Relaxed structures: R-3c LaAlO3(10-14) on P-43m Cu3VS4(110)

1 cell of LaAlO3(10-14) on 1 of Cu3VS4(110), with [1-210] along [001]; the film is strained by +0.0% and −0.1% in the plane and +0.2% along its normal. The learned potential PET-MAD placed the film on the substrate, for up to three pairs of terminations. DFT then relaxed up to 6 Å on each side of the interface, with the rest of the substrate held and the rest of the film rigid, and the same atoms of each slab alone.

The interface (14 Al, 18 Cu, 14 La, 42 O, 24 S and 6 V atoms), relaxed in r2SCAN+rVV10:
118
Lattice="5.3421 0 0 0 7.5549 0 0 0 56" pbc="T T F"
S 3.956 0.12 7.204
Cu 2.902 1.986 7.567
Cu 0 0.023 9.015
S 1.426 5.793 8.976
V 2.669 7.538 9.011
S 1.362 1.861 9.099
S 3.94 7.523 10.816
Cu 2.695 1.869 10.943
Cu 2.628 5.657 10.905
S 3.943 3.78 11.021
S 1.397 1.975 12.819
Cu 0 3.777 12.819
V 2.671 3.777 12.819
S 1.397 5.58 12.819
S 3.945 3.777 14.621
Cu 2.671 1.889 14.708
Cu 2.671 5.666 14.708
S 3.945 0 14.795
Cu 0 0 16.597
V 2.671 0 16.597
S 1.397 1.802 16.597
S 1.397 5.753 16.597
S 3.945 0 18.399
Cu 2.671 1.889 18.486
Cu 2.671 5.666 18.486
S 3.945 3.777 18.572
S 1.397 1.975 20.374
Cu 0 3.777 20.374
V 2.671 3.777 20.374
S 1.397 5.58 20.374
S 3.945 3.777 22.176
S 3.945 0 22.35
Cu 2.671 1.889 22.263
Cu 2.671 5.666 22.263
Cu 0.006 0.005 24.142
V 2.675 0.015 24.147
S 1.391 1.81 24.126
S 1.407 5.766 24.167
S 3.962 0.046 25.942
Cu 2.67 1.925 25.999
S 3.941 3.823 26.061
Cu 2.692 5.723 26.061
Cu 0.058 3.819 27.796
S 1.424 2.02 27.87
V 2.688 3.765 27.891
S 1.524 5.666 28.026
Cu 3.249 5.858 29.425
S 4.028 3.67 29.586
O 4.23 7.011 30.631
O 1.2 3.34 30.887
La 0.109 1.506 31.627
O 2.896 1.462 31.822
La 0.169 5.227 31.769
Al 2.681 3.341 31.903
O 2.72 5.264 31.933
Al 2.955 7.151 31.942
O 1.313 7.236 32.843
O 4.326 3.378 32.904
O 1.694 3.29 33.433
O 4.023 7.105 33.367
O 0.25 5.248 34.442
O 0.083 1.467 34.501
La 2.849 1.476 34.509
Al 0.182 3.342 34.484
La 2.836 5.237 34.52
Al 0.158 7.147 34.472
O 4.057 3.427 35.695
O 1.627 7.188 35.679
O 1.365 3.294 35.985
O 4.308 7.051 35.964
La 0.169 1.46 37.171
O 2.965 1.461 37.172
Al 2.841 3.35 37.172
La 0.171 5.238 37.171
O 2.717 5.239 37.171
Al 2.841 7.127 37.172
O 4.255 3.431 38.43
O 1.427 7.207 38.431
O 1.584 3.263 38.588
O 4.098 7.04 38.588
O 0.046 1.454 39.845
La 2.842 1.453 39.845
Al 0.17 3.342 39.846
O 0.294 5.231 39.846
La 2.84 5.231 39.845
Al 0.17 7.12 39.846
O 4.098 3.423 41.104
O 1.584 7.201 41.104
O 1.427 3.255 41.262
O 4.255 7.034 41.261
La 0.169 1.446 42.519
O 2.965 1.447 42.52
Al 2.841 3.336 42.52
La 0.171 5.224 42.519
O 2.717 5.224 42.519
Al 2.841 7.113 42.52
O 4.31 3.401 43.711
O 1.371 7.176 43.712
O 1.625 3.271 43.985
O 4.057 7.047 43.984
O 0.098 1.441 45.198
La 2.848 1.438 45.173
Al 0.172 3.33 45.197
O 0.245 5.218 45.2
La 2.834 5.216 45.173
Al 0.168 7.108 45.196
O 4.025 3.367 46.277
O 1.656 7.146 46.276
O 1.399 3.291 46.781
O 4.281 7.069 46.775
Al 3.052 3.326 47.787
Al 2.631 7.104 47.787
La 0.162 1.426 47.932
O 2.88 1.431 47.91
La 0.178 5.205 47.932
O 2.803 5.211 47.907
O 4.515 3.337 48.88
O 1.163 7.114 48.877

The strained slab of R-3c LaAlO3(10-14) alone (14 Al, 14 La and 42 O atoms), relaxed in r2SCAN+rVV10:
70
Lattice="5.3421 0 0 0 7.5549 0 0 0 32" pbc="T T F"
O 1.199 3.377 6.958
O 4.53 7.155 6.958
La 0.189 1.502 7.892
O 2.891 1.5 7.936
La 0.198 5.28 7.892
O 2.839 5.277 7.936
Al 2.654 3.385 8.049
Al 3.076 7.162 8.049
O 4.311 3.413 9.046
O 1.419 7.19 9.045
O 1.684 3.352 9.56
O 4.046 7.13 9.559
O 0.129 1.493 10.628
Al 0.195 3.381 10.642
O 0.26 5.27 10.628
Al 0.193 7.158 10.642
La 2.871 1.498 10.659
La 2.859 5.275 10.659
O 4.077 3.439 11.845
O 1.654 7.216 11.845
O 1.392 3.312 12.13
O 4.338 7.09 12.13
La 0.193 1.485 13.326
O 2.99 1.486 13.327
Al 2.865 3.374 13.326
La 0.195 5.263 13.326
O 2.741 5.263 13.325
Al 2.865 7.152 13.326
O 4.279 3.455 14.585
O 1.451 7.232 14.585
O 1.609 3.288 14.742
O 4.122 7.064 14.742
O 0.07 1.479 15.999
La 2.866 1.478 16
Al 0.194 3.367 16
O 0.318 5.256 16
La 2.864 5.255 16
Al 0.194 7.145 16
O 4.122 3.447 17.259
O 1.608 7.226 17.259
O 1.451 3.28 17.416
O 4.28 7.058 17.416
La 0.193 1.471 18.674
O 2.99 1.471 18.674
Al 2.865 3.36 18.674
La 0.195 5.248 18.674
O 2.741 5.249 18.673
Al 2.865 7.137 18.674
O 4.335 3.425 19.865
O 1.395 7.201 19.867
O 1.649 3.295 20.14
O 4.082 7.072 20.139
La 2.872 1.462 21.328
La 2.859 5.24 21.327
O 0.122 1.465 21.352
Al 0.196 3.355 21.351
O 0.269 5.242 21.355
Al 0.192 7.132 21.35
O 4.049 3.392 22.431
O 1.68 7.171 22.431
O 1.423 3.315 22.935
O 4.305 7.094 22.93
Al 3.076 3.351 23.942
Al 2.655 7.129 23.941
La 0.186 1.45 24.086
O 2.904 1.456 24.064
La 0.202 5.23 24.086
O 2.827 5.236 24.062
O 4.539 3.362 25.034
O 1.187 7.138 25.032

The interface (14 Al, 18 Cu, 14 La, 42 O, 24 S and 6 V atoms), relaxed in r2SCAN+rVV10:
118
Lattice="5.3421 0 0 0 7.5549 0 0 0 56" pbc="T T F"
S 3.956 0.12 7.192
Cu 2.902 1.986 7.554
Cu 0 0.023 9.003
S 1.426 5.793 8.964
V 2.669 7.538 8.998
S 1.362 1.861 9.086
S 3.94 7.523 10.804
Cu 2.695 1.869 10.93
Cu 2.628 5.657 10.892
S 3.943 3.78 11.008
S 1.397 1.975 12.807
Cu 0 3.777 12.807
V 2.671 3.777 12.807
S 1.397 5.58 12.807
S 3.945 3.777 14.609
Cu 2.671 1.889 14.696
Cu 2.671 5.666 14.696
S 3.945 0 14.783
Cu 0 0 16.585
V 2.671 0 16.585
S 1.397 1.802 16.585
S 1.397 5.753 16.585
S 3.945 0 18.387
Cu 2.671 1.889 18.473
Cu 2.671 5.666 18.473
S 3.945 3.777 18.56
S 1.397 1.975 20.362
Cu 0 3.777 20.362
V 2.671 3.777 20.362
S 1.397 5.58 20.362
S 3.945 3.777 22.164
S 3.945 0 22.337
Cu 2.671 1.889 22.251
Cu 2.671 5.666 22.251
Cu 0.006 0.005 24.13
V 2.675 0.016 24.136
S 1.391 1.811 24.114
S 1.408 5.766 24.157
S 3.961 0.047 25.931
Cu 2.669 1.927 25.988
S 3.942 3.824 26.057
Cu 2.691 5.724 26.053
Cu 0.054 3.822 27.796
S 1.42 2.022 27.857
V 2.684 3.765 27.885
S 1.523 5.667 28.019
Cu 3.25 5.854 29.417
S 4.018 3.664 29.586
O 4.233 6.995 30.627
O 1.179 3.322 30.874
La 0.102 1.498 31.652
O 2.898 1.45 31.813
La 0.16 5.218 31.781
Al 2.664 3.328 31.89
O 2.692 5.255 31.926
Al 2.954 7.138 31.937
O 4.293 3.382 32.937
O 1.335 7.239 32.895
O 4.04 7.078 33.333
O 1.662 3.256 33.396
O 0.047 1.457 34.512
La 2.832 1.457 34.516
Al 0.19 3.33 34.493
O 0.263 5.236 34.45
La 2.828 5.217 34.527
Al 0.13 7.134 34.482
O 4.124 3.429 35.783
O 1.536 7.189 35.774
O 1.438 3.269 35.908
O 4.211 7.022 35.886
La 0.159 1.452 37.18
O 2.955 1.452 37.181
Al 2.83 3.34 37.181
La 0.161 5.229 37.18
O 2.707 5.229 37.18
Al 2.831 7.118 37.181
O 1.416 3.26 38.439
O 4.245 7.037 38.439
O 4.087 3.428 38.597
O 1.574 7.204 38.597
O 0.036 1.458 39.854
La 2.832 1.459 39.854
Al 0.16 3.347 39.855
O 0.284 5.236 39.855
La 2.83 5.237 39.854
Al 0.159 7.125 39.855
O 1.574 3.267 41.113
O 4.087 7.045 41.113
O 4.245 3.434 41.27
O 1.416 7.212 41.271
La 0.159 1.466 42.528
O 2.955 1.466 42.529
Al 2.83 3.355 42.529
La 0.161 5.244 42.528
O 2.707 5.243 42.528
Al 2.831 7.132 42.529
O 4.219 3.429 43.804
O 1.444 7.206 43.805
O 1.535 3.28 43.911
O 4.128 7.057 43.909
O 0.072 1.46 45.21
La 2.832 1.469 45.186
Al 0.144 3.351 45.205
O 0.249 5.236 45.211
La 2.829 5.246 45.186
Al 0.174 7.128 45.204
O 4.036 3.399 46.328
O 1.623 7.178 46.327
O 1.414 3.3 46.757
O 4.245 7.077 46.752
Al 3.05 3.348 47.818
Al 2.611 7.125 47.817
La 0.15 1.446 47.936
O 2.877 1.45 47.942
La 0.169 5.227 47.936
O 2.786 5.23 47.942
O 4.523 3.358 48.905
O 1.134 7.138 48.903

The strained slab of R-3c LaAlO3(10-14) alone (14 Al, 14 La and 42 O atoms), relaxed in r2SCAN+rVV10:
70
Lattice="5.3421 0 0 0 7.5549 0 0 0 32" pbc="T T F"
O 1.176 3.365 6.943
O 4.541 7.143 6.942
La 0.182 1.494 7.896
O 2.895 1.492 7.913
La 0.193 5.272 7.896
O 2.823 5.269 7.913
Al 2.639 3.375 8.029
Al 3.079 7.152 8.029
O 4.281 3.414 9.078
O 1.437 7.191 9.077
O 1.658 3.33 9.519
O 4.06 7.107 9.519
O 0.104 1.484 10.628
Al 0.208 3.37 10.642
O 0.273 5.261 10.629
Al 0.168 7.148 10.642
La 2.862 1.483 10.658
La 2.857 5.26 10.658
O 4.153 3.441 11.929
O 1.566 7.218 11.929
O 1.473 3.29 12.044
O 4.247 7.068 12.044
La 0.188 1.479 13.326
O 2.984 1.479 13.327
Al 2.859 3.368 13.326
La 0.19 5.257 13.326
O 2.736 5.256 13.326
Al 2.86 7.145 13.326
O 1.445 3.287 14.585
O 4.274 7.064 14.585
O 4.116 3.455 14.742
O 1.603 7.232 14.742
O 0.065 1.486 15.999
La 2.861 1.487 16
Al 0.189 3.375 16
O 0.313 5.264 16.001
La 2.859 5.264 16
Al 0.188 7.152 16
O 1.603 3.294 17.259
O 4.116 7.072 17.259
O 4.274 3.461 17.416
O 1.445 7.24 17.416
La 0.188 1.494 18.674
O 2.984 1.493 18.674
Al 2.859 3.382 18.674
La 0.19 5.271 18.674
O 2.736 5.27 18.673
Al 2.86 7.159 18.674
O 4.247 3.457 19.95
O 1.472 7.233 19.951
O 1.564 3.308 20.057
O 4.157 7.084 20.055
La 2.861 1.496 21.332
La 2.857 5.274 21.332
Al 0.203 7.156 21.35
O 0.101 1.487 21.356
Al 0.173 3.378 21.351
O 0.278 5.264 21.356
O 4.065 3.426 22.474
O 1.652 7.205 22.473
O 1.442 3.327 22.903
O 4.274 7.105 22.898
Al 3.079 3.375 23.963
Al 2.64 7.152 23.963
La 0.178 1.474 24.082
O 2.906 1.477 24.087
La 0.197 5.254 24.082
O 2.815 5.257 24.088
O 1.163 7.166 25.048
O 4.552 3.386 25.05

The interface (14 Al, 18 Cu, 14 La, 42 O, 24 S and 6 V atoms), relaxed in r2SCAN+rVV10:
118
Lattice="5.3421 0 0 0 7.5549 0 0 0 56" pbc="T T F"
S 3.956 0.12 7.081
Cu 2.902 1.986 7.443
Cu 0 0.023 8.892
S 1.426 5.793 8.853
V 2.669 7.538 8.887
S 1.362 1.861 8.975
S 3.94 7.523 10.693
Cu 2.695 1.869 10.819
Cu 2.628 5.657 10.781
S 3.943 3.78 10.897
S 1.397 1.975 12.696
Cu 0 3.777 12.696
V 2.671 3.777 12.696
S 1.397 5.58 12.696
S 3.945 3.777 14.498
Cu 2.671 1.889 14.584
Cu 2.671 5.666 14.584
S 3.945 0 14.671
Cu 0 0 16.473
V 2.671 0 16.473
S 1.397 1.802 16.473
S 1.397 5.753 16.473
S 3.945 0 18.275
Cu 2.671 1.889 18.362
S 3.945 3.777 18.449
Cu 2.671 5.666 18.362
S 1.397 1.975 20.251
Cu 0 3.777 20.251
V 2.671 3.777 20.251
S 1.397 5.58 20.251
Cu 2.671 1.889 22.139
S 3.945 3.777 22.053
Cu 2.671 5.666 22.139
S 3.945 0 22.226
Cu 5.336 0.003 24.028
S 1.381 5.748 23.987
V 2.665 7.549 24.023
S 1.399 1.794 24.051
Cu 2.714 5.588 25.803
S 3.938 7.515 25.826
Cu 2.616 1.819 26.004
S 3.926 3.686 25.983
S 1.339 5.566 27.594
Cu 0.013 3.728 27.734
V 2.675 3.826 27.809
S 1.475 2.01 27.965
S 4.03 4.179 29.536
Cu 2.424 5.846 29.475
O 1.673 7.167 30.679
O 1.429 3.715 30.941
La 0.476 1.756 31.473
O 2.946 1.708 31.788
Al 2.936 3.61 31.976
La 0.362 5.481 31.967
Al 2.904 7.389 32.015
O 3.212 5.513 32.088
O 4.442 0.02 33.046
O 4.55 3.418 32.952
O 1.715 7.375 33.327
O 1.88 3.647 33.477
La 3.041 1.719 34.535
O 0.197 5.501 34.486
Al 0.347 7.439 34.549
Al 0.351 3.578 34.551
La 2.999 5.516 34.648
O 0.45 1.735 34.679
O 4.221 3.562 35.769
O 1.674 7.279 35.902
O 4.342 7.458 35.889
O 1.541 3.745 36.042
La 0.332 1.738 37.246
O 2.878 1.738 37.246
Al 3.003 3.627 37.246
La 0.33 5.516 37.246
O 3.126 5.515 37.245
Al 3.002 7.404 37.246
O 4.417 3.546 38.505
O 1.588 7.323 38.505
O 1.746 3.714 38.662
O 4.259 7.49 38.662
O 0.455 1.745 39.919
La 3.001 1.745 39.92
Al 0.331 3.634 39.92
O 0.207 5.522 39.92
La 3.003 5.523 39.919
Al 0.332 7.411 39.92
O 4.259 3.553 41.179
O 1.746 7.331 41.179
O 1.588 3.72 41.336
O 4.417 7.498 41.336
La 0.332 1.753 42.593
O 2.878 1.752 42.594
Al 3.003 3.641 42.594
La 0.33 5.53 42.594
O 3.126 5.529 42.593
Al 3.002 7.418 42.594
O 1.552 7.347 43.804
O 4.348 3.563 43.921
O 1.671 3.712 43.919
O 4.237 7.497 44.031
La 3.03 5.52 45.228
O 0.404 1.753 45.285
La 3.03 1.778 45.266
Al 0.337 3.646 45.269
O 0.221 5.533 45.253
Al 0.323 7.419 45.27
O 1.808 7.354 46.392
O 1.742 3.712 46.463
O 4.365 3.609 46.705
O 4.427 7.455 46.788
Al 2.836 3.658 47.888
Al 2.858 7.411 47.865
La 0.408 1.764 48.007
O 3.089 1.764 48.02
La 0.39 5.533 47.978
O 3.186 5.526 48.067
O 1.362 7.413 48.932
O 1.346 3.655 48.979

The strained slab of R-3c LaAlO3(10-14) alone (14 Al, 14 La and 42 O atoms), relaxed in r2SCAN+rVV10:
70
Lattice="5.3421 0 0 0 7.5549 0 0 0 32" pbc="T T F"
O 1.346 7.416 6.936
O 1.359 3.656 6.985
La 0.381 1.752 7.879
O 3.084 1.752 7.896
La 0.37 5.54 7.913
O 3.173 5.543 7.857
Al 2.844 3.659 8.049
Al 2.823 7.413 8.026
O 4.422 3.613 9.114
O 4.363 7.461 9.189
O 1.805 3.713 9.525
O 1.739 7.358 9.451
La 3.021 1.742 10.642
O 0.394 1.763 10.622
Al 0.316 3.65 10.641
Al 0.332 7.425 10.642
O 0.211 5.536 10.65
La 3.022 5.55 10.68
O 4.222 3.57 11.873
O 1.661 7.354 11.995
O 4.337 7.508 11.986
O 1.539 3.723 12.111
La 0.325 1.764 13.325
O 2.87 1.763 13.326
Al 2.995 3.652 13.326
La 0.323 5.541 13.326
O 3.119 5.54 13.325
Al 2.995 7.429 13.326
O 4.409 3.572 14.585
O 1.581 7.348 14.585
O 1.738 3.739 14.742
O 4.251 7.516 14.742
O 0.448 1.77 15.999
La 2.994 1.771 16
Al 0.324 3.659 16
O 0.199 5.548 16
La 2.996 5.548 15.999
Al 0.324 7.437 16
O 4.252 3.578 17.258
O 1.738 7.356 17.259
O 1.58 3.746 17.416
O 4.409 7.524 17.416
La 0.325 1.778 18.673
O 2.87 1.778 18.674
Al 2.995 3.667 18.674
La 0.323 5.556 18.674
O 3.119 5.555 18.673
Al 2.995 7.444 18.674
O 1.544 7.373 19.884
O 4.341 3.589 20.001
O 1.664 3.738 19.999
O 4.229 7.523 20.111
La 3.022 1.803 21.346
Al 0.329 3.671 21.349
La 3.023 5.545 21.308
O 0.213 5.559 21.333
O 0.396 1.778 21.364
Al 0.316 7.444 21.35
O 1.734 3.737 22.543
O 1.8 7.379 22.471
O 4.358 3.635 22.785
O 4.42 7.481 22.868
Al 2.85 7.436 23.944
Al 2.829 3.684 23.968
La 0.4 1.789 24.087
O 3.081 1.79 24.099
La 0.382 5.559 24.058
O 3.178 5.551 24.147
O 1.355 7.439 25.012
O 1.338 3.68 25.058
